Relaxed structures from a DFT study of the etch step *GaF2 + *N + HF(g) + HF(g) → *GaF2-F + *N-H + HF(g) (HF splitting its H-F bond over GaF2 and N, with a second HF as the proton's relay) on GaN(0001), with three F for every four top Ga atoms

They can include metastable forms and reference structures, such as a clean host or a free molecule. Learned potentials proposed many of the starting structures, and made any amorphous part.

A slab (F11Ga48H11N48), relaxed in r2SCAN+rVV10 with the first 57 atoms held:
118
Lattice="11.0056 0 0 -5.5028 9.5311 0 0 0 27.5" pbc="T T F"
H 1.827 0.012 6
H -0.903 1.589 6
H 1.827 3.165 6
H 7.33 3.189 6
H 4.599 4.766 6
H 7.33 6.342 6
H 1.827 6.366 6
H -0.903 7.943 6
H 1.827 9.519 6
N 7.339 0.003 7.02
N 4.586 1.589 6.953
N 10.085 1.589 7.02
N 1.836 3.18 7.02
N 7.339 3.174 7.02
N -0.917 4.766 6.953
N 4.582 4.766 7.02
N -3.667 6.357 7.02
N 1.836 6.351 7.02
N -0.921 7.943 7.02
N 4.586 7.943 6.953
N -3.667 9.528 7.02
Ga 3.708 0.068 7.603
Ga 0.917 1.589 7.64
Ga 6.341 1.589 7.603
Ga 3.708 3.109 7.603
Ga -1.795 3.245 7.603
Ga 0.839 4.766 7.603
Ga 6.42 4.766 7.64
Ga -1.795 6.286 7.603
Ga 3.708 6.422 7.603
Ga 0.917 7.943 7.64
Ga 6.341 7.943 7.603
Ga 3.708 9.463 7.603
N 3.668 0 9.559
N 9.171 0 9.559
N 0.917 1.589 9.559
N 6.42 1.589 9.559
N -1.834 3.177 9.559
N 3.668 3.177 9.559
N 0.917 4.766 9.559
N 6.42 4.766 9.559
N -1.834 6.354 9.559
N 3.668 6.354 9.559
N -4.586 7.943 9.559
N 0.917 7.943 9.559
Ga 1.834 0 10.197
Ga 7.337 0 10.197
Ga -0.917 1.589 10.197
Ga 4.586 1.589 10.197
Ga 1.834 3.177 10.197
Ga 7.337 3.177 10.197
Ga -0.917 4.766 10.197
Ga 4.586 4.766 10.197
Ga -3.669 6.354 10.197
Ga 1.834 6.354 10.197
Ga -0.917 7.943 10.197
Ga 4.586 7.943 10.197
N 1.843 0.01 12.14
N 4.597 1.59 12.15
N 10.096 1.562 12.127
N 7.328 3.185 12.118
N -0.918 4.766 12.136
N 4.586 4.759 12.134
N -3.659 6.375 12.114
N 4.571 7.925 12.148
N -0.903 7.952 12.143
N 7.329 0.01 12.153
N 1.821 3.18 12.154
N 1.83 6.341 12.167
Ga 9.167 3.156 12.728
Ga 6.433 4.791 12.738
Ga 3.679 0.007 12.801
Ga 0.913 1.584 12.802
Ga 6.429 1.614 12.814
Ga 3.663 3.169 12.783
Ga 0.896 4.758 12.837
Ga 3.669 6.329 12.825
Ga -1.829 6.365 12.764
Ga 0.927 7.94 12.811
Ga 6.413 7.951 12.766
Ga 3.663 9.517 12.796
N 9.151 3.112 14.624
N 6.46 4.854 14.646
N 3.65 3.165 14.722
N -1.825 6.378 14.704
N -4.589 7.962 14.691
N 3.654 9.495 14.748
N 3.688 0.024 14.759
N 0.901 1.57 14.753
N 6.45 1.664 14.792
N 0.833 4.742 14.831
N 3.68 6.279 14.793
N 0.942 7.947 14.756
Ga 1.837 0.002 15.319
Ga 7.34 0.02 15.34
Ga -1.068 4.716 15.299
Ga 4.66 4.687 15.335
Ga -3.644 6.399 15.315
Ga 4.601 1.631 15.387
Ga 10.064 1.568 15.352
Ga 1.814 3.162 15.408
Ga 7.355 3.319 15.388
Ga 1.823 6.332 15.438
Ga -0.895 7.946 15.38
Ga 4.586 7.908 15.377
F -2.559 4.463 16.633
F 5.503 3.728 16.72
F 9.822 1.783 17.079
F 2.118 2.849 17.11
F -3.714 6.847 17.142
F -0.951 7.782 17.125
F 4.667 7.908 17.127
F -3.653 9.135 17.146
F 6.961 0.165 17.168
F 4.879 1.116 17.192
F 1.869 6.242 17.182
H 5.88 0.629 17.307
H -3.711 7.977 17.276

A slab (F11Ga48H11N48), relaxed in r2SCAN+rVV10 with the first 57 atoms held:
118
Lattice="11.0056 0 0 -5.5028 9.5311 0 0 0 27.5" pbc="T T F"
H 1.827 0.012 6
H -0.903 1.589 6
H 1.827 3.165 6
H 7.33 3.189 6
H 4.599 4.766 6
H 7.33 6.342 6
H 1.827 6.366 6
H -0.903 7.943 6
H 1.827 9.519 6
N 7.339 0.003 7.02
N 4.586 1.589 6.953
N 10.085 1.589 7.02
N 1.836 3.18 7.02
N 7.339 3.174 7.02
N -0.917 4.766 6.953
N 4.582 4.766 7.02
N -3.667 6.357 7.02
N 1.836 6.351 7.02
N -0.921 7.943 7.02
N 4.586 7.943 6.953
N -3.667 9.528 7.02
Ga 3.708 0.068 7.603
Ga 0.917 1.589 7.64
Ga 6.341 1.589 7.603
Ga 3.708 3.109 7.603
Ga -1.795 3.245 7.603
Ga 0.839 4.766 7.603
Ga 6.42 4.766 7.64
Ga -1.795 6.286 7.603
Ga 3.708 6.422 7.603
Ga 0.917 7.943 7.64
Ga 6.341 7.943 7.603
Ga 3.708 9.463 7.603
N 3.668 0 9.559
N 9.171 0 9.559
N 0.917 1.589 9.559
N 6.42 1.589 9.559
N -1.834 3.177 9.559
N 3.668 3.177 9.559
N 0.917 4.766 9.559
N 6.42 4.766 9.559
N -1.834 6.354 9.559
N 3.668 6.354 9.559
N -4.586 7.943 9.559
N 0.917 7.943 9.559
Ga 1.834 0 10.197
Ga 7.337 0 10.197
Ga -0.917 1.589 10.197
Ga 4.586 1.589 10.197
Ga 1.834 3.177 10.197
Ga 7.337 3.177 10.197
Ga -0.917 4.766 10.197
Ga 4.586 4.766 10.197
Ga -3.669 6.354 10.197
Ga 1.834 6.354 10.197
Ga -0.917 7.943 10.197
Ga 4.586 7.943 10.197
N 1.844 0.017 12.136
N 4.591 1.576 12.135
N 10.072 1.609 12.146
N 1.836 3.164 12.123
N 7.319 3.165 12.15
N 4.584 4.774 12.113
N -3.656 6.364 12.122
N 4.592 7.957 12.134
N -0.925 4.758 12.155
N 1.842 6.336 12.153
N -0.904 7.95 12.162
N 1.824 9.51 12.157
Ga 3.681 3.172 12.748
Ga 6.412 4.785 12.741
Ga 3.67 0.012 12.821
Ga 9.167 0.012 12.785
Ga 0.904 1.593 12.788
Ga 6.403 1.565 12.816
Ga 9.142 3.188 12.825
Ga 0.917 4.734 12.787
Ga -1.828 6.358 12.793
Ga 3.692 6.36 12.772
Ga 0.931 7.91 12.829
Ga -4.57 7.958 12.763
N 3.699 3.186 14.645
N 6.397 4.835 14.649
N 9.166 0.015 14.721
N 0.874 1.604 14.715
N 0.91 4.685 14.731
N -1.831 6.363 14.739
N 3.744 6.381 14.726
N -4.555 7.985 14.69
N 3.671 0.015 14.79
N 6.384 1.538 14.784
N 9.068 3.206 14.82
N 0.955 7.839 14.812
Ga 7.166 3.214 15.279
Ga 1.923 6.198 15.344
Ga -3.674 6.382 15.325
Ga -0.907 7.922 15.345
Ga 4.622 7.986 15.278
Ga 1.824 0.06 15.354
Ga 10.051 1.612 15.386
Ga 1.905 3.133 15.37
Ga 4.578 4.717 15.381
Ga -0.928 4.769 15.4
Ga 1.847 9.488 15.403
Ga 4.527 1.647 15.505
F 5.559 3.461 16.628
F 2.639 2.068 16.721
F 2.789 5.018 16.657
F -0.84 1.649 17.136
F -0.626 5.04 17.111
F 7.165 6.216 17.072
F 4.928 8.101 17.117
F 1.981 9.259 17.141
F -0.914 8.195 17.178
F -4.061 9.192 17.176
F 4.94 0.928 17.255
H 5.98 8.647 17.276
H -0.71 9.401 17.348

A slab (F11Ga48H11N48), relaxed in r2SCAN+rVV10 with the first 57 atoms held:
118
Lattice="11.0056 0 0 -5.5028 9.5311 0 0 0 27.5" pbc="T T F"
H 1.827 0.012 6
H -0.903 1.589 6
H 1.827 3.165 6
H 7.33 3.189 6
H 4.599 4.766 6
H 7.33 6.342 6
H 1.827 6.366 6
H -0.903 7.943 6
H 1.827 9.519 6
N 7.339 0.003 7.02
N 4.586 1.589 6.953
N 10.085 1.589 7.02
N 1.836 3.18 7.02
N 7.339 3.174 7.02
N -0.917 4.766 6.953
N 4.582 4.766 7.02
N -3.667 6.357 7.02
N 1.836 6.351 7.02
N -0.921 7.943 7.02
N 4.586 7.943 6.953
N -3.667 9.528 7.02
Ga 3.708 0.068 7.603
Ga 0.917 1.589 7.64
Ga 6.341 1.589 7.603
Ga 3.708 3.109 7.603
Ga -1.795 3.245 7.603
Ga 0.839 4.766 7.603
Ga 6.42 4.766 7.64
Ga -1.795 6.286 7.603
Ga 3.708 6.422 7.603
Ga 0.917 7.943 7.64
Ga 6.341 7.943 7.603
Ga 3.708 9.463 7.603
N 3.668 0 9.559
N 9.171 0 9.559
N 0.917 1.589 9.559
N 6.42 1.589 9.559
N -1.834 3.177 9.559
N 3.668 3.177 9.559
N 0.917 4.766 9.559
N 6.42 4.766 9.559
N -1.834 6.354 9.559
N 3.668 6.354 9.559
N -4.586 7.943 9.559
N 0.917 7.943 9.559
Ga 1.834 0 10.197
Ga 7.337 0 10.197
Ga -0.917 1.589 10.197
Ga 4.586 1.589 10.197
Ga 1.834 3.177 10.197
Ga 7.337 3.177 10.197
Ga -0.917 4.766 10.197
Ga 4.586 4.766 10.197
Ga -3.669 6.354 10.197
Ga 1.834 6.354 10.197
Ga -0.917 7.943 10.197
Ga 4.586 7.943 10.197
N 1.838 3.153 12.131
N 7.335 3.2 12.145
N -0.912 4.741 12.115
N 4.564 4.759 12.121
N -3.678 6.37 12.103
N 1.821 6.357 12.149
N 4.595 7.95 12.148
N -0.894 7.955 12.136
N -3.659 9.528 12.148
N 4.605 1.589 12.154
N 10.074 1.593 12.157
N 1.826 9.522 12.18
Ga -1.832 6.345 12.686
Ga 3.683 0.001 12.797
Ga 0.908 1.575 12.793
Ga 6.441 1.616 12.81
Ga 3.668 3.169 12.785
Ga 9.159 3.191 12.828
Ga 0.916 4.741 12.759
Ga 6.396 4.803 12.759
Ga 3.668 6.353 12.778
Ga -4.575 7.939 12.809
Ga 3.671 9.526 12.81
Ga 0.913 7.924 12.854
N -1.819 6.325 14.555
N 0.904 1.55 14.73
N 3.655 3.14 14.747
N 0.907 4.682 14.684
N 6.339 4.907 14.651
N 3.659 6.361 14.689
N 3.716 0.006 14.754
N 6.478 1.659 14.786
N 9.135 3.217 14.802
N -4.553 7.936 14.778
N 3.667 9.52 14.783
N 0.909 7.899 14.892
Ga 7.342 0.012 15.333
Ga 4.64 1.607 15.341
Ga 1.826 3.144 15.322
Ga -0.923 4.836 15.345
Ga 10.069 1.608 15.381
Ga 7.25 3.407 15.422
Ga 4.526 4.75 15.419
Ga 1.844 6.206 15.419
Ga -3.555 6.353 15.367
Ga -1.001 7.835 15.384
Ga 4.598 7.906 15.36
Ga -3.629 9.503 15.356
F 8.023 4.894 16.639
F 5.546 3.604 16.686
F 2.783 5.125 16.709
F -0.171 5.983 16.682
F -2.442 7.668 16.661
F -0.969 1.713 17.143
F 4.642 7.648 17.108
F 6.995 0.184 17.199
F 1.777 0.432 17.191
F 4.866 1.005 17.164
F 1.812 2.705 17.164
H 5.922 0.626 17.301
H 1.729 1.561 17.293

A slab (F11Ga48H11N48), relaxed in r2SCAN+rVV10 with the first 57 atoms held:
118
Lattice="11.0056 0 0 -5.5028 9.5311 0 0 0 27.5" pbc="T T F"
H 1.827 0.012 6
H -0.903 1.589 6
H 1.827 3.165 6
H 7.33 3.189 6
H 4.599 4.766 6
H 7.33 6.342 6
H 1.827 6.366 6
H -0.903 7.943 6
H 1.827 9.519 6
N 7.339 0.003 7.02
N 4.586 1.589 6.953
N 10.085 1.589 7.02
N 1.836 3.18 7.02
N 7.339 3.174 7.02
N -0.917 4.766 6.953
N 4.582 4.766 7.02
N -3.667 6.357 7.02
N 1.836 6.351 7.02
N -0.921 7.943 7.02
N 4.586 7.943 6.953
N -3.667 9.528 7.02
Ga 3.708 0.068 7.603
Ga 0.917 1.589 7.64
Ga 6.341 1.589 7.603
Ga 3.708 3.109 7.603
Ga -1.795 3.245 7.603
Ga 0.839 4.766 7.603
Ga 6.42 4.766 7.64
Ga -1.795 6.286 7.603
Ga 3.708 6.422 7.603
Ga 0.917 7.943 7.64
Ga 6.341 7.943 7.603
Ga 3.708 9.463 7.603
N 3.668 0 9.559
N 9.171 0 9.559
N 0.917 1.589 9.559
N 6.42 1.589 9.559
N -1.834 3.177 9.559
N 3.668 3.177 9.559
N 0.917 4.766 9.559
N 6.42 4.766 9.559
N -1.834 6.354 9.559
N 3.668 6.354 9.559
N -4.586 7.943 9.559
N 0.917 7.943 9.559
Ga 1.834 0 10.197
Ga 7.337 0 10.197
Ga -0.917 1.589 10.197
Ga 4.586 1.589 10.197
Ga 1.834 3.177 10.197
Ga 7.337 3.177 10.197
Ga -0.917 4.766 10.197
Ga 4.586 4.766 10.197
Ga -3.669 6.354 10.197
Ga 1.834 6.354 10.197
Ga -0.917 7.943 10.197
Ga 4.586 7.943 10.197
N 1.854 0.01 12.143
N 1.845 3.165 12.145
N 7.338 3.194 12.14
N -0.922 4.737 12.117
N 4.572 4.756 12.118
N 1.803 6.352 12.141
N 7.325 6.372 12.092
N 4.592 7.941 12.145
N -0.899 7.958 12.133
N 4.601 1.6 12.167
N 10.078 1.579 12.167
N 1.835 9.52 12.185
Ga -1.841 6.347 12.687
Ga 3.65 6.338 12.748
Ga 3.691 0.004 12.809
Ga 0.916 1.584 12.796
Ga 6.442 1.614 12.809
Ga 3.677 3.187 12.823
Ga 9.159 3.181 12.829
Ga 0.899 4.743 12.776
Ga 6.406 4.801 12.754
Ga -4.565 7.95 12.774
Ga 0.907 7.925 12.848
Ga 3.678 9.509 12.823
N -1.86 6.332 14.547
N 6.379 4.897 14.634
N 3.609 6.328 14.646
N 0.921 1.57 14.733
N 0.86 4.694 14.712
N -4.543 7.972 14.724
N 3.731 0.009 14.775
N 6.486 1.645 14.78
N 3.678 3.199 14.812
N 9.141 3.179 14.801
N 3.694 9.456 14.84
N 0.896 7.908 14.864
Ga 1.829 3.177 15.33
Ga 4.645 7.79 15.269
Ga -3.616 9.519 15.344
Ga 1.837 9.529 15.328
Ga 4.648 1.626 15.353
Ga 10.088 1.587 15.386
Ga 7.262 3.389 15.417
Ga -0.987 4.844 15.358
Ga 1.802 6.234 15.403
Ga -3.599 6.373 15.4
Ga -1.011 7.803 15.405
Ga 4.62 4.84 15.48
F 8.125 4.857 16.62
F -2.57 7.664 16.641
F 5.656 3.566 16.693
F -0.285 6.147 16.651
F 5.258 6.54 16.666
F 2.594 5.354 16.824
F 7.002 0.152 17.194
F 1.769 0.46 17.186
F 4.882 1.008 17.186
F 10.055 1.613 17.155
F 1.802 2.737 17.177
H 5.915 0.62 17.307
H 1.724 1.593 17.29

A slab (F10Ga48H10N48), relaxed in r2SCAN+rVV10 with the first 57 atoms held:
116
Lattice="11.0056 0 0 -5.5028 9.5311 0 0 0 27.5" pbc="T T F"
H 1.827 0.012 6
H -0.903 1.589 6
H 1.827 3.165 6
H 7.33 3.189 6
H 4.599 4.766 6
H 7.33 6.342 6
H 1.827 6.366 6
H -0.903 7.943 6
H 1.827 9.519 6
N 7.339 0.003 7.02
N 4.586 1.589 6.953
N 10.085 1.589 7.02
N 1.836 3.18 7.02
N 7.339 3.174 7.02
N -0.917 4.766 6.953
N 4.582 4.766 7.02
N -3.667 6.357 7.02
N 1.836 6.351 7.02
N -0.921 7.943 7.02
N 4.586 7.943 6.953
N -3.667 9.528 7.02
Ga 3.708 0.068 7.603
Ga 0.917 1.589 7.64
Ga 6.341 1.589 7.603
Ga 3.708 3.109 7.603
Ga -1.795 3.245 7.603
Ga 0.839 4.766 7.603
Ga 6.42 4.766 7.64
Ga -1.795 6.286 7.603
Ga 3.708 6.422 7.603
Ga 0.917 7.943 7.64
Ga 6.341 7.943 7.603
Ga 3.708 9.463 7.603
N 3.668 0 9.559
N 9.171 0 9.559
N 0.917 1.589 9.559
N 6.42 1.589 9.559
N -1.834 3.177 9.559
N 3.668 3.177 9.559
N 0.917 4.766 9.559
N 6.42 4.766 9.559
N -1.834 6.354 9.559
N 3.668 6.354 9.559
N -4.586 7.943 9.559
N 0.917 7.943 9.559
Ga 1.834 0 10.197
Ga 7.337 0 10.197
Ga -0.917 1.589 10.197
Ga 4.586 1.589 10.197
Ga 1.834 3.177 10.197
Ga 7.337 3.177 10.197
Ga -0.917 4.766 10.197
Ga 4.586 4.766 10.197
Ga -3.669 6.354 10.197
Ga 1.834 6.354 10.197
Ga -0.917 7.943 10.197
Ga 4.586 7.943 10.197
N 1.841 0.002 12.134
N -0.9 1.57 12.131
N 1.847 3.182 12.131
N 7.298 3.19 12.133
N -0.923 4.747 12.131
N 4.582 4.784 12.129
N -3.656 6.345 12.131
N 1.795 6.345 12.134
N 4.6 7.961 12.133
N 4.592 1.603 12.175
N -0.908 7.928 12.173
N 1.846 9.529 12.164
Ga 3.679 0 12.463
Ga 9.196 0 12.849
Ga 0.934 1.608 12.795
Ga 6.443 1.595 12.841
Ga 3.665 3.223 12.834
Ga 9.145 3.152 12.755
Ga 0.894 4.741 12.831
Ga 6.397 4.791 12.836
Ga -1.837 6.308 12.834
Ga 3.642 6.38 12.756
Ga -4.57 7.923 12.79
Ga 0.941 7.937 12.847
N 9.09 3.063 14.644
N 3.588 6.467 14.646
N 1.014 1.569 14.685
N 3.695 3.253 14.744
N -1.807 6.28 14.744
N -4.487 7.962 14.68
N 9.228 0 14.85
N 6.415 1.593 14.768
N 0.851 4.685 14.781
N 6.354 4.846 14.783
N 0.913 7.941 14.774
Ga 7.348 0.002 15.382
Ga -0.801 1.622 15.364
Ga 7.279 3.267 15.405
Ga -1.017 4.586 15.442
Ga 4.486 4.945 15.444
Ga 1.776 6.264 15.406
Ga 4.704 7.91 15.362
Ga 1.87 3.156 15.465
Ga -3.633 6.376 15.464
Ga 1.747 -0.001 15.566
Ga 4.652 1.808 15.599
Ga -0.852 7.724 15.604
N 3.754 0.001 15.887
F -0.325 2.993 16.677
F 8.281 4.406 16.684
F 2.777 5.126 16.686
F 5.18 6.539 16.676
F 5.538 2.979 16.805
F 0.036 6.553 16.809
F -5.214 9.527 16.761
H 3.69 0.002 16.915
F 2.486 2.235 16.928
F -3.015 7.299 16.926
F 7.2 0.016 17.15
